Relaxed structures from a DFT study of perovskite BaTiO3 with 2 Y for Ti and 1 O vacancy in 8 formula units; lowest arrangement found, stress-free

They can include metastable forms, forms that only their symmetry keeps from distorting, and reference structures, such as a clean host or a free molecule. Many lattices were held, and may come from another functional. Learned potentials proposed many of the starting structures, and made any amorphous part.

A crystal, started in the perovskite structure (8 Ba, 23 O, 6 Ti and 2 Y atoms), relaxed in PBEsol with the lattice free:
39
Lattice="8.1718 0.0185 0.0123 0.0185 8.2235 -0.0086 0.0123 -0.0086 8.1657" pbc="T T T"
Ba 0.149 0.016 0.023
Ba 4.078 0.032 0.02
O 6.156 2.018 0.034
Ba 4.083 4.136 0.013
Ba 0.148 4.165 0.023
O 6.121 5.894 0.28
O 4.347 2.321 2.037
O 7.969 2.365 2.04
O 2.055 4.296 2.038
O 2.028 8.101 2.038
Y 2.081 2.1 2.099
O 4.113 6.198 2.085
O 8.099 6.167 2.088
Ti 6.295 6.377 2.106
O 6.197 8.227 2.113
Ti 6.177 1.855 2.218
Ti 2.262 6.181 2.219
O 6.125 5.852 3.893
O 6.16 2.067 4.021
O 2.106 6.175 4.067
Ba 0.131 4.11 4.203
Ba 4.112 4.081 4.228
Ba 4.08 0.007 4.274
O 2.03 1.965 4.279
Ba 0.177 8.216 4.254
O 6.117 0.102 6.119
O 6.123 3.909 6.148
O 0.198 6.125 6.11
O 4.001 6.125 6.113
O 4.046 2.017 6.185
O 8.155 2.017 6.197
Ti 2.199 2.153 6.192
O 2.09 4.022 6.176
Y 6.187 6.114 6.18
O 2.106 8.135 6.177
Ti 6.305 2.04 6.35
Ti 2.114 6.266 6.289
O 2.036 1.967 8.079
O 2.106 6.162 8.135

A crystal, started in the perovskite structure (8 Ba, 23 O, 6 Ti and 2 Y atoms), relaxed in r2SCAN+rVV10 with the lattice free:
39
Lattice="8.2042 0.0174 0.0118 0.0174 8.2496 -0.0078 0.0118 -0.0078 8.1997" pbc="T T T"
Ba 0.14 0.01 0.022
Ba 4.097 0.025 0.022
O 6.184 2.039 0.032
Ba 4.1 4.145 0.014
Ba 0.141 4.17 0.02
O 6.144 5.934 0.284
O 4.368 2.309 2.048
Y 2.088 2.1 2.106
O 8 2.347 2.051
O 2.065 4.308 2.051
O 4.125 6.207 2.097
O 8.121 6.183 2.1
Ti 6.318 6.399 2.115
O 2.046 8.119 2.054
O 6.217 8.253 2.118
Ti 6.201 1.857 2.226
Ti 2.271 6.196 2.231
O 6.148 5.898 3.91
O 6.187 2.074 4.028
O 2.114 6.191 4.079
Ba 0.128 4.121 4.22
Ba 4.125 4.096 4.24
Ba 4.098 0.007 4.28
O 2.043 1.98 4.299
Ba 0.168 8.242 4.263
O 0.2 6.146 6.143
O 4.011 6.147 6.148
O 6.147 0.11 6.157
O 4.059 2.026 6.21
O 8.18 2.027 6.224
Ti 2.211 2.159 6.217
O 6.153 3.922 6.174
O 2.099 4.03 6.201
Y 6.209 6.137 6.205
O 2.111 8.157 6.202
Ti 2.12 6.287 6.318
Ti 6.33 2.05 6.379
O 2.049 1.981 8.109
O 2.112 6.183 8.166

A crystal, started in the perovskite structure (8 Ba, 23 O, 6 Ti and 2 Y atoms), relaxed in LDA with the lattice free:
39
Lattice="8.0847 0.0168 0.0091 0.0168 8.1551 -0.0091 0.0091 -0.0091 8.0753" pbc="T T T"
Ba 0.139 0.011 0.019
Ba 4.033 0.028 0.018
O 6.091 2.004 0.045
Ba 0.139 4.125 0.018
Ba 4.039 4.098 0.01
O 6.06 5.836 0.27
O 4.295 2.307 2.019
O 7.888 2.351 2.021
O 2.033 4.258 2.015
O 2.005 8.032 2.017
Y 2.058 2.08 2.075
O 4.08 6.146 2.06
O 8.025 6.116 2.063
Ti 6.216 6.319 2.08
O 6.13 8.158 2.087
Ti 6.11 1.842 2.18
Ti 2.221 6.128 2.181
O 6.063 5.794 3.852
O 6.094 2.048 3.989
O 2.079 6.122 4.031
Ba 4.034 0.007 4.215
O 2.007 1.94 4.232
Ba 4.061 4.048 4.175
Ba 0.124 4.075 4.154
Ba 0.165 8.146 4.197
O 0.194 6.078 6.041
O 3.956 6.077 6.041
O 6.052 0.102 6.052
O 4.014 2.001 6.118
O 8.074 2.004 6.125
Ti 2.165 2.126 6.122
O 6.055 3.878 6.079
O 2.067 3.996 6.109
Y 6.119 6.065 6.109
O 2.082 8.076 6.109
Ti 2.087 6.207 6.208
Ti 6.223 2.024 6.262
O 2.009 1.94 7.99
O 2.082 6.111 8.057
